Relaxed surfaces of Pr2O3 (P-3m1)

Miller indices refer to the conventional cell with roughly a = 3.9 Å, c = 6.1 Å. A slab's termination, or an adsorbate's site, needn't be the most stable one. Unless it was free, the lattice is the bulk crystal's, which may come from another functional.

A (01-11) slab (9 O and 6 Pr atoms), relaxed in r2SCAN:
15
Lattice="3.8947 0 0 -1.9474 6.9579 0 0 0 23.3009" pbc="T T F"
O 1.947 3.887 7.825
Pr 0 4.996 8.47
O 0 0.117 8.834
Pr 1.947 1.861 9.006
O 0 2.962 9.683
O 0 5.58 10.703
Pr 1.947 6.722 11.339
O 1.947 1.635 11.65
Pr 0 3.506 11.962
O 1.947 4.649 12.598
O 0 0.308 13.618
Pr 1.947 1.409 14.295
O 0 3.154 14.467
Pr 1.947 5.233 14.831
O 0 6.341 15.476

A (01-11) slab with H added as an adsorbate (1 H, 18 O and 12 Pr atoms, net moment 1 μB), relaxed in r2SCAN with the first 18 atoms held:
31
Lattice="1.9474 6.9579 0 -7.7895 0 0 0 0 23.3009" pbc="T T F"
O -5.842 3.887 6.575
O -1.947 3.887 6.575
Pr -3.895 4.996 7.22
Pr 0 4.996 7.22
O -3.895 0.117 7.584
O 0 0.117 7.584
Pr -5.842 1.861 7.756
Pr -1.947 1.861 7.756
O -3.895 2.962 8.433
O 0 2.962 8.433
O -3.895 5.58 9.453
O 0 5.58 9.453
Pr -5.842 6.722 10.089
Pr -1.947 6.722 10.089
O -5.842 1.635 10.4
O -1.947 1.635 10.4
Pr -3.895 3.506 10.712
Pr 0 3.506 10.712
O -5.846 4.687 11.272
O -1.942 4.616 11.392
O -3.953 0.229 12.456
O 0.055 0.266 12.451
Pr -5.821 1.446 13.036
Pr -1.963 1.266 13.119
O -4.156 3.205 13.118
O 0.188 3.28 13.145
Pr -5.867 5.07 13.522
Pr -1.819 5.018 13.642
O 0.012 6.206 14.217
O -3.851 6.289 14.527
H -3.864 6.37 15.486

A (01-11) slab with H added as an adsorbate (1 H, 18 O and 12 Pr atoms, net moment 1 μB), relaxed in r2SCAN with the first 18 atoms held:
31
Lattice="1.9474 6.9579 0 -7.7895 0 0 0 0 23.3009" pbc="T T F"
O -5.842 3.887 6.575
O -1.947 3.887 6.575
Pr -3.895 4.996 7.22
Pr 0 4.996 7.22
O -3.895 0.117 7.584
O 0 0.117 7.584
Pr -5.842 1.861 7.756
Pr -1.947 1.861 7.756
O -3.895 2.962 8.433
O 0 2.962 8.433
O -3.895 5.58 9.453
O 0 5.58 9.453
Pr -5.842 6.722 10.089
Pr -1.947 6.722 10.089
O -5.842 1.635 10.4
O -1.947 1.635 10.4
Pr -3.895 3.506 10.712
Pr 0 3.506 10.712
O -1.962 4.682 11.343
O -5.821 4.599 11.412
O -0.027 0.261 12.364
O -3.899 0.396 12.394
Pr -5.928 1.321 13.094
Pr -1.877 1.385 13.076
O -0.099 3.146 13.156
O -3.594 3.275 13.275
Pr -1.929 5.276 13.59
Pr -5.927 5.172 13.676
H -4.095 3.109 14.125
O -3.939 6.263 14.187
O 0.01 6.35 14.272
